Relaxed structures from a DFT study of these cases:
- the reaction Zn* + F* + CH4(g) → Zn(CH3)* + HF(g) at a top Zn atom (originally bonded to 4 F and 1 O) on fluorinated wurtzite ZnO(10-10), with 11.9 F per nm²
- the reaction Zn(CH3)* + F* → Zn vacancy + ZnF(CH3)(g) at a top Zn atom (originally bonded to 4 F and 1 O) on fluorinated wurtzite ZnO(10-10), with 11.9 F per nm²
- the reaction Zn* + 2 F* → Zn vacancy + ZnF2(g) at a top Zn atom (originally bonded to 4 F and 1 O) on fluorinated wurtzite ZnO(10-10), with 11.9 F per nm²
- the reaction Zn* + 2 F* + CH4(g) → Zn vacancy + ZnF(CH3)(g) + HF(g) at a top Zn atom (originally bonded to 4 F and 1 O) on fluorinated wurtzite ZnO(10-10), with 11.9 F per nm²
- the reaction Zn* + F* + Al(CH3)3(g) → Zn(CH3)* + AlF(CH3)2(g) at a top Zn atom (originally bonded to 4 F and 1 O) on fluorinated wurtzite ZnO(10-10), with 11.9 F per nm²
- the reaction Zn* + 2 F* + Al(CH3)3(g) → Zn vacancy + ZnF(CH3)(g) + AlF(CH3)2(g) at a top Zn atom (originally bonded to 4 F and 1 O) on fluorinated wurtzite ZnO(10-10), with 11.9 F per nm²
- a top Zn atom (originally bonded to 4 F and 1 O) carrying 1 CH3 (the surface has 1 F fewer) on fluorinated wurtzite ZnO(10-10), with 11.9 F per nm²

They can include metastable forms and reference structures, such as a clean host or a free molecule. Learned potentials proposed many of the starting structures, and made any amorphous part.

A slab (CF31H3O48Zn64), relaxed in r2SCAN+rVV10 with the first 72 atoms held:
147
Lattice="12.232 0 0 -5.4269 10.9622 0 0 0 32.5" pbc="T T F"
F 7.604 2.604 6
F 3.189 5.344 6
F -1.225 8.085 6
F 6.592 10.825 6
F 5.708 0.108 6.566
F 1.293 2.848 6.566
F 9.11 5.589 6.566
F 4.696 8.329 6.566
Zn 0.763 1.065 7.164
Zn 8.58 3.806 7.164
Zn 4.166 6.546 7.164
Zn -0.249 9.287 7.164
Zn 6.806 1.475 7.353
Zn 2.391 4.216 7.353
Zn -2.023 6.957 7.353
Zn 5.794 9.697 7.353
O 2.419 0.333 7.753
O 10.237 3.073 7.753
O 5.822 5.814 7.753
O 1.407 8.554 7.753
F 8.484 0.379 7.923
F 4.069 3.119 7.923
F -0.345 5.86 7.923
F 7.472 8.6 7.923
O 11.643 0.29 8.563
Zn 10.093 1.431 8.645
O 7.228 3.031 8.563
Zn 5.678 4.171 8.645
O 2.813 5.771 8.563
Zn 1.264 6.912 8.645
O -1.601 8.512 8.563
Zn -3.151 9.652 8.645
Zn 3.641 1.34 8.679
Zn -0.774 4.081 8.679
Zn 7.043 6.822 8.679
Zn 2.629 9.562 8.679
F 5.519 0.695 8.988
F 1.105 3.436 8.988
F 8.922 6.176 8.988
F 4.507 8.917 8.988
Zn 12.2 0.006 10.413
Zn 7.785 2.747 10.413
Zn 3.371 5.487 10.413
Zn -1.044 8.228 10.413
O 9.46 1.704 10.505
O 5.045 4.444 10.505
O 0.63 7.185 10.505
O -3.784 9.925 10.505
O 3.331 1.725 10.573
O -1.083 4.466 10.573
O 6.734 7.206 10.573
O 2.319 9.947 10.573
Zn 6.114 0.017 10.766
Zn 1.699 2.757 10.766
Zn -2.716 5.498 10.766
Zn 5.102 8.238 10.766
Zn 9.171 0.023 11.44
Zn 10.832 2.724 11.447
Zn 4.756 2.763 11.44
Zn 0.342 5.504 11.44
Zn 6.417 5.465 11.447
Zn -4.073 8.244 11.44
Zn 2.002 8.205 11.447
Zn -2.412 10.946 11.447
O 0.27 1.677 11.48
O 6.446 1.766 11.519
O 8.087 4.417 11.48
O 2.031 4.507 11.519
O -2.384 7.247 11.519
O 3.673 7.158 11.48
O -0.742 9.898 11.48
O 5.433 9.988 11.519
O 2.466 0.29 13.328
O 8.638 0.379 13.296
O 10.3 3.035 13.312
O 4.236 3.144 13.3
O 5.9 5.818 13.329
O -0.181 5.855 13.341
O 1.464 8.529 13.307
O 7.658 8.59 13.318
Zn 0.805 1.353 13.356
Zn 6.976 1.415 13.372
Zn 8.634 4.081 13.352
Zn 2.559 4.17 13.387
Zn 4.201 6.828 13.354
Zn -1.869 6.878 13.402
Zn -0.23 9.53 13.353
Zn 5.991 9.626 13.367
Zn 3.905 1.38 14.009
Zn 2.879 9.601 14.049
Zn -0.503 4.102 14.087
Zn 7.361 6.839 14.083
O 5.541 0.341 14.191
O 4.536 8.589 14.217
O 11.679 0.338 14.321
Zn 9.998 1.361 14.346
O 1.154 3.09 14.256
O 7.245 3.1 14.308
O 8.974 5.778 14.334
O -1.588 8.551 14.348
Zn 5.57 4.146 14.373
O 2.849 5.832 14.35
Zn 1.163 6.871 14.416
Zn -3.25 9.6 14.428
F 3.319 1.891 15.816
F -1.255 4.303 15.898
F 6.75 7.543 15.854
F 2.22 10.197 15.856
Zn 5.727 0.02 16.095
Zn 4.907 8.251 16.102
Zn 0.077 0.097 16.181
O 9.355 1.646 16.151
Zn 1.47 2.754 16.17
Zn 7.779 2.782 16.152
O 5.093 4.485 16.209
Zn 3.492 5.619 16.211
O 0.743 7.421 16.195
Zn -0.942 8.277 16.225
Zn 9.327 5.343 16.251
O -3.829 9.895 16.271
F 6.168 1.789 16.858
F -2.561 7.185 16.87
F 5.236 10.049 16.91
O 0.172 1.763 17.041
F 2.482 4.128 17.074
O 3.693 7.272 17.086
O -0.835 9.95 17.096
O 8.037 4.343 17.235
Zn 2.072 8.263 17.202
Zn 8.984 0.218 17.449
Zn 10.741 2.561 17.371
Zn 4.377 2.969 17.426
Zn 8.042 8.318 17.462
Zn 6.309 5.197 17.629
Zn -2.482 10.701 17.669
F 3.398 1.519 18.28
F 7.006 6.898 18.267
F 2.587 9.778 18.296
F -1.793 4.141 18.421
F 9.418 1.654 18.719
F 5.262 4.038 18.781
F -3.431 9.453 18.826
Zn 8.669 3.832 19.158
H 6.952 3.068 20.806
C 7.689 3.869 20.805
H 7.168 4.817 20.935
H 8.383 3.725 21.634

A slab (CF31H3O48Zn64), relaxed in r2SCAN+rVV10 with the first 72 atoms held:
147
Lattice="12.232 0 0 -5.4269 10.9622 0 0 0 32.5" pbc="T T F"
F 7.604 2.604 6
F 3.189 5.344 6
F -1.225 8.085 6
F 6.592 10.825 6
F 5.708 0.108 6.566
F 1.293 2.848 6.566
F 9.11 5.589 6.566
F 4.696 8.329 6.566
Zn 0.763 1.065 7.164
Zn 8.58 3.806 7.164
Zn 4.166 6.546 7.164
Zn -0.249 9.287 7.164
Zn 6.806 1.475 7.353
Zn 2.391 4.216 7.353
Zn -2.023 6.957 7.353
Zn 5.794 9.697 7.353
O 2.419 0.333 7.753
O 10.237 3.073 7.753
O 5.822 5.814 7.753
O 1.407 8.554 7.753
F 8.484 0.379 7.923
F 4.069 3.119 7.923
F -0.345 5.86 7.923
F 7.472 8.6 7.923
O 11.643 0.29 8.563
Zn 10.093 1.431 8.645
O 7.228 3.031 8.563
Zn 5.678 4.171 8.645
O 2.813 5.771 8.563
Zn 1.264 6.912 8.645
O -1.601 8.512 8.563
Zn -3.151 9.652 8.645
Zn 3.641 1.34 8.679
Zn -0.774 4.081 8.679
Zn 7.043 6.822 8.679
Zn 2.629 9.562 8.679
F 5.519 0.695 8.988
F 1.105 3.436 8.988
F 8.922 6.176 8.988
F 4.507 8.917 8.988
Zn 12.2 0.006 10.413
Zn 7.785 2.747 10.413
Zn 3.371 5.487 10.413
Zn -1.044 8.228 10.413
O 9.46 1.704 10.505
O 5.045 4.444 10.505
O 0.63 7.185 10.505
O -3.784 9.925 10.505
O 3.331 1.725 10.573
O -1.083 4.466 10.573
O 6.734 7.206 10.573
O 2.319 9.947 10.573
Zn 6.114 0.017 10.766
Zn 1.699 2.757 10.766
Zn -2.716 5.498 10.766
Zn 5.102 8.238 10.766
Zn 9.171 0.023 11.44
Zn 10.832 2.724 11.447
Zn 4.756 2.763 11.44
Zn 0.342 5.504 11.44
Zn 6.417 5.465 11.447
Zn -4.073 8.244 11.44
Zn 2.002 8.205 11.447
Zn -2.412 10.946 11.447
O 0.27 1.677 11.48
O 6.446 1.766 11.519
O 8.087 4.417 11.48
O 2.031 4.507 11.519
O -2.384 7.247 11.519
O 3.673 7.158 11.48
O -0.742 9.898 11.48
O 5.433 9.988 11.519
O 2.489 0.302 13.344
O 8.636 0.361 13.304
O 10.28 3.011 13.313
O 4.248 3.138 13.304
Zn 8.617 4.062 13.343
O -0.176 5.835 13.35
O 5.893 5.791 13.339
Zn 4.202 6.818 13.348
O 1.457 8.484 13.344
O 7.675 8.619 13.309
Zn -0.207 9.547 13.348
Zn 0.811 1.348 13.353
Zn 6.981 1.414 13.375
Zn 2.57 4.165 13.378
Zn -1.831 6.898 13.373
Zn 6 9.645 13.365
Zn 7.336 6.863 14.036
Zn 3.916 1.39 14.057
Zn -0.533 4.086 14.086
Zn 2.893 9.571 14.052
O 5.55 0.341 14.213
O 1.14 3.1 14.215
O 8.969 5.816 14.21
O 4.561 8.578 14.185
O 11.686 0.347 14.33
O 7.247 3.087 14.323
O 2.86 5.824 14.344
O -1.554 8.553 14.348
Zn 9.988 1.346 14.374
Zn 5.571 4.128 14.414
Zn -3.227 9.599 14.428
Zn 1.168 6.827 14.461
F 3.328 2.079 15.832
F 6.777 7.554 15.822
F -1.358 4.246 15.892
F 2.253 10.104 15.857
Zn 1.464 2.825 16.131
Zn 9.239 5.431 16.095
Zn 4.912 8.244 16.074
Zn 0.427 10.924 16.104
Zn 0.124 0.114 16.181
O 9.36 1.608 16.199
Zn 7.848 2.811 16.179
Zn 3.509 5.592 16.209
Zn -0.911 8.271 16.204
O 5.052 4.424 16.267
O 0.637 7.13 16.32
O -3.785 9.904 16.275
F -2.554 7.208 16.845
F 6.252 1.742 16.873
F 5.315 10.009 16.885
O 0.213 1.792 17.009
F 1.989 4.513 16.955
O 3.684 7.271 17.021
O 8.063 4.429 17.106
O -0.773 9.926 17.073
Zn 10.738 2.494 17.423
Zn 9.07 0.145 17.491
Zn 4.584 2.863 17.458
Zn 8.03 8.326 17.461
Zn 2.072 8.082 17.6
Zn 6.395 5.17 17.667
Zn -2.422 10.658 17.668
Zn 0.239 5.815 17.761
F 3.497 1.486 18.259
H -1.864 4.352 18.317
F 6.941 6.952 18.252
F 2.561 9.824 18.332
C -0.838 4.492 18.705
F 9.89 1.357 18.759
H -0.246 3.564 18.753
F 5.399 3.97 18.822
F -3.385 9.43 18.823
F 1.201 7.05 18.934
H -0.992 4.772 19.749

A slab (CF31H3O48Zn64), relaxed in r2SCAN+rVV10 with the first 72 atoms held:
147
Lattice="12.232 0 0 -5.4269 10.9622 0 0 0 32.5" pbc="T T F"
F 7.604 2.604 6
F 3.189 5.344 6
F -1.225 8.085 6
F 6.592 10.825 6
F 5.708 0.108 6.566
F 1.293 2.848 6.566
F 9.11 5.589 6.566
F 4.696 8.329 6.566
Zn 0.763 1.065 7.164
Zn 8.58 3.806 7.164
Zn 4.166 6.546 7.164
Zn -0.249 9.287 7.164
Zn 6.806 1.475 7.353
Zn 2.391 4.216 7.353
Zn -2.023 6.957 7.353
Zn 5.794 9.697 7.353
O 2.419 0.333 7.753
O 10.237 3.073 7.753
O 5.822 5.814 7.753
O 1.407 8.554 7.753
F 8.484 0.379 7.923
F 4.069 3.119 7.923
F -0.345 5.86 7.923
F 7.472 8.6 7.923
O 11.643 0.29 8.563
Zn 10.093 1.431 8.645
O 7.228 3.031 8.563
Zn 5.678 4.171 8.645
O 2.813 5.771 8.563
Zn 1.264 6.912 8.645
O -1.601 8.512 8.563
Zn -3.151 9.652 8.645
Zn 3.641 1.34 8.679
Zn -0.774 4.081 8.679
Zn 7.043 6.822 8.679
Zn 2.629 9.562 8.679
F 5.519 0.695 8.988
F 1.105 3.436 8.988
F 8.922 6.176 8.988
F 4.507 8.917 8.988
Zn 12.2 0.006 10.413
Zn 7.785 2.747 10.413
Zn 3.371 5.487 10.413
Zn -1.044 8.228 10.413
O 9.46 1.704 10.505
O 5.045 4.444 10.505
O 0.63 7.185 10.505
O -3.784 9.925 10.505
O 3.331 1.725 10.573
O -1.083 4.466 10.573
O 6.734 7.206 10.573
O 2.319 9.947 10.573
Zn 6.114 0.017 10.766
Zn 1.699 2.757 10.766
Zn -2.716 5.498 10.766
Zn 5.102 8.238 10.766
Zn 9.171 0.023 11.44
Zn 10.832 2.724 11.447
Zn 4.756 2.763 11.44
Zn 0.342 5.504 11.44
Zn 6.417 5.465 11.447
Zn -4.073 8.244 11.44
Zn 2.002 8.205 11.447
Zn -2.412 10.946 11.447
O 0.27 1.677 11.48
O 6.446 1.766 11.519
O 8.087 4.417 11.48
O 2.031 4.507 11.519
O -2.384 7.247 11.519
O 3.673 7.158 11.48
O -0.742 9.898 11.48
O 5.433 9.988 11.519
O 2.48 0.298 13.343
O 8.666 0.39 13.305
Zn 0.795 1.332 13.349
O 10.3 3.035 13.339
O 4.251 3.126 13.308
Zn 8.619 4.071 13.348
O 5.888 5.779 13.342
O -0.169 5.869 13.302
Zn 4.204 6.812 13.346
O 1.469 8.519 13.34
O 7.648 8.608 13.31
Zn -0.217 9.549 13.348
Zn 6.985 1.404 13.376
Zn 2.573 4.145 13.372
Zn -1.845 6.89 13.377
Zn 5.97 9.629 13.379
Zn 3.912 1.377 14.059
Zn -0.505 4.123 14.061
Zn 7.321 6.858 14.065
Zn 2.898 9.603 14.053
O 5.548 0.339 14.217
O 1.136 3.085 14.217
O 8.956 5.819 14.222
O 4.533 8.563 14.222
O 11.676 0.335 14.336
O 7.27 3.07 14.335
O 2.852 5.811 14.329
O -1.573 8.559 14.334
Zn 9.997 1.371 14.418
Zn 5.595 4.104 14.406
Zn 1.169 6.842 14.409
Zn -3.25 9.592 14.417
F 3.314 2.06 15.837
F -1.088 4.752 15.841
F 6.707 7.53 15.84
F 2.324 10.32 15.823
Zn 1.425 2.729 16.114
Zn 9.294 5.43 16.117
Zn 4.815 8.188 16.121
Zn 0.433 10.916 16.113
Zn 0.077 0.067 16.19
Zn 7.905 2.796 16.188
Zn 3.506 5.527 16.166
O 0.613 7.125 16.247
Zn -0.924 8.274 16.182
O 9.459 1.661 16.27
O 5.049 4.385 16.259
O -3.806 9.878 16.268
F 6.29 1.732 16.888
F 1.899 4.481 16.925
F -2.545 7.219 16.886
F 5.278 9.954 16.889
O 0.24 1.71 17.077
O 8.065 4.444 17.07
O 3.634 7.159 17.081
O -0.783 9.923 17.066
Zn 9.033 0.088 17.47
Zn 4.618 2.828 17.458
Zn 8.014 8.31 17.458
Zn 10.813 2.461 17.642
Zn 6.401 5.166 17.644
Zn 0.332 5.674 17.603
Zn -2.446 10.652 17.64
Zn 1.959 7.78 17.741
F 2.543 9.628 18.224
F 3.531 1.461 18.263
F -0.815 4.231 18.26
F 6.93 6.942 18.268
F 9.844 1.235 18.81
F 5.413 3.968 18.815
F -3.383 9.419 18.816
C 0.918 6.842 19.321
H 0.378 7.744 19.62
H 0.308 6.024 19.735
H 1.843 6.765 19.899
